Relaxed surfaces of Mn2AsO5 (Pnnm)

Miller indices refer to the conventional cell with roughly a = 8.6 Å, b = 8.7 Å, c = 6.0 Å. A slab's termination, or an adsorbate's site, needn't be the most stable one. Unless it was free, the lattice is the bulk crystal's, which may come from another functional.

A (110) slab with CO added as an adsorbate (8 As, 1 C, 16 Mn and 41 O atoms), relaxed in r2SCAN+U with the first 19 atoms held:
66
Lattice="6.0089 0 0 0 12.1931 0 0 0 27.9189" pbc="T T F"
O 1.353 0.542 6.067
O 4.647 0.545 6.069
O 6.002 10.375 6.681
As 6.004 12.051 6.728
Mn 2.999 1.334 6.788
O 2.997 3.177 7.723
Mn 6.003 9.169 8.229
O 6.004 0.25 8.483
O 2.999 0.42 8.553
O 6.004 7.358 9.096
O 1.611 9.962 9.219
O 4.385 9.963 9.221
As 2.999 3.221 9.382
O 2.999 7.521 9.373
Mn 1.555 0.123 9.72
Mn 4.445 0.119 9.718
Mn 1.434 6.253 9.724
Mn 4.564 6.252 9.723
As 2.998 9.226 9.793
O 2.999 4.938 9.82
O 6.004 5.031 9.957
O 1.631 2.513 10.095
O 4.369 2.514 10.093
O 2.999 12.033 10.927
Mn 6.005 3.324 10.988
O 6.004 12.023 11.065
O 2.993 9.227 11.475
O 1.37 6.73 11.9
O 4.641 6.743 11.897
O 0.001 2.012 12.65
Mn 2.997 11.009 12.612
As 6.002 0.332 12.708
O 5.993 4.475 12.749
As 6.006 6.155 12.704
Mn 3.005 7.665 12.818
O 1.357 11.939 13.521
O 4.629 11.954 13.515
O 3.026 9.442 13.969
Mn 5.993 3.167 14.423
O 0 6.636 14.357
O 3.008 6.647 14.504
O 1.626 3.984 15.319
O 4.36 3.978 15.336
O 6.002 1.448 15.46
O 2.986 1.547 15.57
Mn 1.425 0.225 15.675
Mn 4.553 0.234 15.673
Mn 4.453 6.33 15.706
Mn 1.563 6.355 15.708
As 3.025 9.451 15.65
As 2.985 3.256 16.024
O 2.992 11.162 16.051
O 1.64 8.709 16.234
O 4.418 8.75 16.25
O 5.986 11.309 16.28
O 3.007 6.055 16.877
O 0.004 6.19 16.944
Mn 0.042 9.532 17.246
O 2.972 3.272 17.685
Mn 2.984 5.105 18.625
As 5.991 6.558 18.697
O 5.941 8.233 18.758
C 1.3 10.517 19.044
O 4.657 5.829 19.358
O 1.359 5.922 19.368
O 1.991 10.585 19.928

A (110) slab with CO added as an adsorbate (8 As, 1 C, 16 Mn and 41 O atoms), relaxed in r2SCAN+U with the first 19 atoms held:
66
Lattice="6.0089 0 0 0 12.1931 0 0 0 27.9189" pbc="T T F"
O 1.353 0.542 6.067
O 4.647 0.545 6.069
O 6.002 10.375 6.681
As 6.004 12.051 6.728
Mn 2.999 1.334 6.788
O 2.997 3.177 7.723
Mn 6.003 9.169 8.229
O 6.004 0.25 8.483
O 2.999 0.42 8.553
O 6.004 7.358 9.096
O 1.611 9.962 9.219
O 4.385 9.963 9.221
As 2.999 3.221 9.382
O 2.999 7.521 9.373
Mn 1.555 0.123 9.72
Mn 4.445 0.119 9.718
Mn 1.434 6.253 9.724
Mn 4.564 6.252 9.723
As 2.998 9.226 9.793
O 2.999 4.938 9.818
O 6.004 5.03 9.952
O 1.631 2.513 10.096
O 4.369 2.515 10.094
O 3.001 12.037 10.929
Mn 6.005 3.324 10.987
O 6.005 12.027 11.07
O 2.996 9.227 11.472
O 1.361 6.726 11.894
O 4.636 6.727 11.892
Mn 3 11.012 12.608
As 6.004 0.331 12.714
O 6.006 2.013 12.656
As 6.003 6.153 12.708
O 6.002 4.471 12.757
Mn 2.999 7.654 12.818
O 1.363 11.946 13.526
O 4.635 11.95 13.525
O 3.009 9.451 13.952
Mn 6.002 3.165 14.415
O 6.001 6.643 14.356
O 2.998 6.641 14.515
O 1.625 3.974 15.317
O 4.371 3.975 15.319
O 6.003 1.465 15.452
O 2.999 1.554 15.58
As 3.001 9.457 15.629
Mn 1.436 0.24 15.684
Mn 4.562 0.241 15.683
Mn 1.552 6.364 15.72
Mn 4.443 6.361 15.72
As 2.998 3.269 16.022
O 2.999 11.165 16.047
O 1.613 8.722 16.201
O 4.382 8.72 16.215
O 6.003 11.336 16.32
O 2.997 6.032 16.903
O 6.002 6.257 16.957
Mn 6.006 9.529 17.179
O 2.997 3.298 17.682
Mn 3 5.128 18.662
As 6.004 6.675 18.697
O 0.006 8.351 18.75
O 1.353 5.984 19.359
O 4.637 6.005 19.359
C 3.016 4.003 20.737
O 3.02 3.717 21.822

A (110) slab with CO added as an adsorbate (8 As, 1 C, 16 Mn and 41 O atoms), relaxed in r2SCAN+U with the first 19 atoms held:
66
Lattice="6.0089 0 0 0 12.1931 0 0 0 27.9189" pbc="T T F"
O 1.353 0.542 6.067
O 4.647 0.545 6.069
O 6.002 10.375 6.681
As 6.004 12.051 6.728
Mn 2.999 1.334 6.788
O 2.997 3.177 7.723
Mn 6.003 9.169 8.229
O 6.004 0.25 8.483
O 2.999 0.42 8.553
O 6.004 7.358 9.096
O 1.611 9.962 9.219
O 4.385 9.963 9.221
As 2.999 3.221 9.382
O 2.999 7.521 9.373
Mn 1.555 0.123 9.72
Mn 4.445 0.119 9.718
Mn 1.434 6.253 9.724
Mn 4.564 6.252 9.723
As 2.998 9.226 9.793
O 2.999 4.938 9.819
O 6.004 5.03 9.957
O 1.631 2.514 10.095
O 4.369 2.515 10.093
O 3 12.033 10.927
Mn 6.004 3.324 10.988
O 6.004 12.023 11.064
O 2.995 9.227 11.474
O 1.37 6.731 11.898
O 4.641 6.743 11.897
O 6.004 2.011 12.648
Mn 2.996 11.007 12.613
As 6.001 0.331 12.707
O 5.996 4.475 12.748
As 6.007 6.155 12.703
Mn 3.004 7.666 12.819
O 1.358 11.942 13.518
O 4.63 11.949 13.514
O 3.003 9.441 13.971
Mn 5.997 3.166 14.422
O 0.003 6.637 14.356
O 3.011 6.646 14.504
O 1.629 3.983 15.318
O 4.362 3.972 15.335
O 6.002 1.445 15.459
O 2.987 1.544 15.569
Mn 1.424 0.224 15.674
Mn 4.555 0.232 15.672
Mn 1.565 6.346 15.706
Mn 4.455 6.333 15.705
As 3.013 9.452 15.652
As 2.988 3.253 16.024
O 2.991 11.163 16.054
O 1.631 8.715 16.246
O 4.41 8.747 16.241
O 5.987 11.307 16.278
O 3.011 6.053 16.876
O 0.005 6.181 16.941
Mn 0.024 9.53 17.246
O 2.974 3.269 17.685
Mn 2.987 5.102 18.625
As 5.991 6.549 18.694
O 5.911 8.224 18.752
C 1.102 10.56 19.127
O 4.673 5.795 19.359
O 1.372 5.939 19.363
O 1.666 10.684 20.09

A (110) slab with H2O added as an adsorbate (8 As, 2 H, 16 Mn and 41 O atoms, net moment 0.1 μB), relaxed in r2SCAN+U with the first 19 atoms held:
67
Lattice="6.0089 0 0 0 12.1931 0 0 0 27.9189" pbc="T T F"
O 1.353 0.542 6.067
O 4.647 0.545 6.069
O 6.002 10.375 6.681
As 6.004 12.051 6.728
Mn 2.999 1.334 6.788
O 2.997 3.177 7.723
Mn 6.003 9.169 8.229
O 6.004 0.25 8.483
O 2.999 0.42 8.553
O 6.004 7.358 9.096
O 1.611 9.962 9.219
O 4.385 9.963 9.221
As 2.999 3.221 9.382
O 2.999 7.521 9.373
Mn 1.555 0.123 9.72
Mn 4.445 0.119 9.718
Mn 1.434 6.253 9.724
Mn 4.564 6.252 9.723
As 2.998 9.226 9.793
O 2.999 4.938 9.818
O 6.004 5.029 9.95
O 1.632 2.512 10.095
O 4.369 2.514 10.094
O 3 12.037 10.929
Mn 6.004 3.325 10.986
O 6.005 12.025 11.071
O 2.997 9.226 11.473
O 1.36 6.728 11.892
O 4.635 6.723 11.895
Mn 3 11.009 12.607
As 6.004 0.331 12.714
O 6.005 2.012 12.655
As 6.004 6.153 12.71
O 6.008 4.469 12.758
Mn 2.998 7.649 12.819
O 1.362 11.944 13.526
O 4.635 11.947 13.525
O 3.012 9.449 13.952
Mn 6.003 3.166 14.414
O 6 6.641 14.357
O 2.985 6.639 14.521
O 1.621 3.971 15.336
O 4.369 3.976 15.321
O 6.001 1.464 15.447
O 2.998 1.551 15.581
As 2.998 9.454 15.629
Mn 1.433 0.237 15.68
Mn 4.561 0.236 15.677
Mn 1.542 6.367 15.725
Mn 4.438 6.361 15.726
As 3 3.264 16.023
O 2.998 11.162 16.047
O 1.608 8.721 16.198
O 4.377 8.716 16.221
O 6 11.337 16.328
O 2.984 6.033 16.92
O 5.999 6.26 16.967
Mn 6.003 9.527 17.177
O 3.014 3.292 17.685
Mn 2.979 5.141 18.66
As 6.008 6.682 18.701
O 0.015 8.357 18.76
O 1.34 5.974 19.374
O 4.639 6.015 19.369
H 3.621 3.01 20.035
O 3.382 3.867 20.406
H 4.215 4.287 20.669

A (110) slab with H2O added as an adsorbate (8 As, 2 H, 16 Mn and 41 O atoms), relaxed in r2SCAN+U with the first 19 atoms held:
67
Lattice="6.0089 0 0 0 12.1931 0 0 0 27.9189" pbc="T T F"
O 1.353 0.542 6.067
O 4.647 0.545 6.069
O 6.002 10.375 6.681
As 6.004 12.051 6.728
Mn 2.999 1.334 6.788
O 2.997 3.177 7.723
Mn 6.003 9.169 8.229
O 6.004 0.25 8.483
O 2.999 0.42 8.553
O 6.004 7.358 9.096
O 1.611 9.962 9.219
O 4.385 9.963 9.221
As 2.999 3.221 9.382
O 2.999 7.521 9.373
Mn 1.555 0.123 9.72
Mn 4.445 0.119 9.718
Mn 1.434 6.253 9.724
Mn 4.564 6.252 9.723
As 2.998 9.226 9.793
O 2.999 4.94 9.818
O 6.004 5.032 9.963
O 1.631 2.516 10.096
O 4.369 2.518 10.096
O 3 12.039 10.927
Mn 6.005 3.317 10.994
O 6.006 12.037 11.07
O 2.994 9.232 11.473
O 1.366 6.73 11.895
O 4.635 6.736 11.892
Mn 2.993 11.028 12.618
As 0.017 0.322 12.725
O 0.005 2.008 12.665
As 6.003 6.154 12.7
O 5.996 4.474 12.761
Mn 3 7.671 12.803
O 1.367 11.932 13.536
O 4.641 11.951 13.524
O 3.024 9.442 13.945
O 6.004 6.658 14.346
Mn 0.002 3.146 14.416
O 3 6.645 14.48
O 1.638 3.987 15.305
O 4.395 3.999 15.346
O 5.979 1.461 15.485
O 3.011 1.571 15.553
As 2.997 9.459 15.624
Mn 4.559 0.218 15.656
Mn 1.555 6.381 15.691
Mn 4.446 6.384 15.694
Mn 1.427 0.283 15.916
As 3.012 3.274 15.987
O 3.011 11.151 16.05
O 1.605 8.716 16.184
O 4.371 8.697 16.208
O 5.97 11.324 16.368
O 2.999 6.066 16.855
O 6.007 6.236 16.935
Mn 5.99 9.496 17.185
O 2.967 3.285 17.67
O 1.793 0.923 18.034
H 2.218 1.82 18.051
Mn 3.005 5.168 18.621
H 1.065 0.951 18.66
As 0.001 6.616 18.688
O 0.011 8.29 18.752
O 1.343 5.903 19.355
O 4.656 5.923 19.353

A (110) slab with H2O added as an adsorbate (8 As, 2 H, 16 Mn and 41 O atoms), relaxed in r2SCAN+U with the first 19 atoms held:
67
Lattice="6.0089 0 0 0 12.1931 0 0 0 27.9189" pbc="T T F"
O 1.353 0.542 6.067
O 4.647 0.545 6.069
O 6.002 10.375 6.681
As 6.004 12.051 6.728
Mn 2.999 1.334 6.788
O 2.997 3.177 7.723
Mn 6.003 9.169 8.229
O 6.004 0.25 8.483
O 2.999 0.42 8.553
O 6.004 7.358 9.096
O 1.611 9.962 9.219
O 4.385 9.963 9.221
As 2.999 3.221 9.382
O 2.999 7.521 9.373
Mn 1.555 0.123 9.72
Mn 4.445 0.119 9.718
Mn 1.434 6.253 9.724
Mn 4.564 6.252 9.723
As 2.998 9.226 9.793
O 2.999 4.94 9.818
O 6.004 5.032 9.963
O 1.631 2.516 10.096
O 4.369 2.518 10.096
O 3 12.038 10.927
Mn 6.005 3.317 10.994
O 6.006 12.036 11.069
O 2.995 9.231 11.473
O 1.364 6.73 11.896
O 4.633 6.734 11.892
Mn 2.993 11.027 12.618
As 0.017 0.321 12.724
O 0.004 2.007 12.665
As 6.001 6.154 12.7
O 5.997 4.473 12.762
Mn 2.999 7.67 12.804
O 1.366 11.931 13.536
O 4.641 11.949 13.524
O 3.023 9.441 13.946
O 6.001 6.656 14.347
Mn 6.008 3.146 14.417
O 2.998 6.643 14.481
O 1.635 3.983 15.311
O 4.391 3.996 15.347
O 5.977 1.46 15.482
O 3.01 1.569 15.552
As 2.995 9.457 15.624
Mn 4.557 0.217 15.655
Mn 1.551 6.379 15.691
Mn 4.443 6.382 15.695
Mn 1.426 0.281 15.908
As 3.009 3.27 15.991
O 3.009 11.15 16.05
O 1.602 8.716 16.183
O 4.368 8.695 16.21
O 5.968 11.323 16.367
O 2.996 6.065 16.856
O 6.004 6.234 16.936
Mn 5.988 9.496 17.186
O 2.97 3.283 17.675
O 1.754 0.919 18.035
H 2.175 1.815 18.075
H 0.987 0.944 18.613
Mn 3.002 5.167 18.621
As 6.007 6.615 18.688
O 0.012 8.289 18.753
O 1.339 5.899 19.355
O 4.651 5.925 19.353

A (110) slab (8 As, 16 Mn and 40 O atoms), relaxed in r2SCAN+U with the first 19 atoms held:
64
Lattice="6.0089 0 0 0 12.1931 0 0 0 27.9189" pbc="T T F"
O 1.353 0.542 6.067
O 4.647 0.545 6.069
O 6.002 10.375 6.681
As 6.004 12.051 6.728
Mn 2.999 1.334 6.788
O 2.997 3.177 7.723
Mn 6.003 9.169 8.229
O 6.004 0.25 8.483
O 2.999 0.42 8.553
O 6.004 7.358 9.096
O 1.611 9.962 9.219
O 4.385 9.963 9.221
As 2.999 3.221 9.382
O 2.999 7.521 9.373
Mn 1.555 0.123 9.72
Mn 4.445 0.119 9.718
Mn 1.434 6.253 9.724
Mn 4.564 6.252 9.723
As 2.998 9.226 9.793
O 2.999 4.939 9.818
O 6.004 5.031 9.957
O 1.631 2.514 10.095
O 4.369 2.516 10.094
O 3.001 12.038 10.929
Mn 6.005 3.323 10.992
O 6.005 12.031 11.073
O 2.994 9.23 11.472
O 1.365 6.727 11.893
O 4.638 6.732 11.891
Mn 3.003 11.016 12.61
As 6.005 0.332 12.719
O 0 2.014 12.663
As 6.004 6.154 12.704
O 6 4.472 12.761
Mn 3.001 7.662 12.81
O 1.362 11.94 13.529
O 4.634 11.955 13.53
O 3.022 9.449 13.948
O 6.004 6.649 14.35
Mn 6.004 3.16 14.427
O 3.001 6.642 14.494
O 1.631 3.97 15.319
O 4.371 3.971 15.323
O 0 1.459 15.462
O 3.004 1.548 15.603
As 3.005 9.452 15.627
Mn 1.44 0.235 15.697
Mn 4.567 0.235 15.698
Mn 1.554 6.365 15.702
Mn 4.446 6.366 15.703
As 3.001 3.266 16.036
O 3.003 11.156 16.05
O 1.612 8.717 16.189
O 4.387 8.713 16.211
O 6.006 11.326 16.327
O 2.999 6.061 16.866
O 6.004 6.232 16.94
Mn 0 9.513 17.191
O 3 3.308 17.695
Mn 3.003 5.152 18.632
As 6.008 6.627 18.694
O 0.014 8.303 18.741
O 1.35 5.929 19.355
O 4.645 5.954 19.355
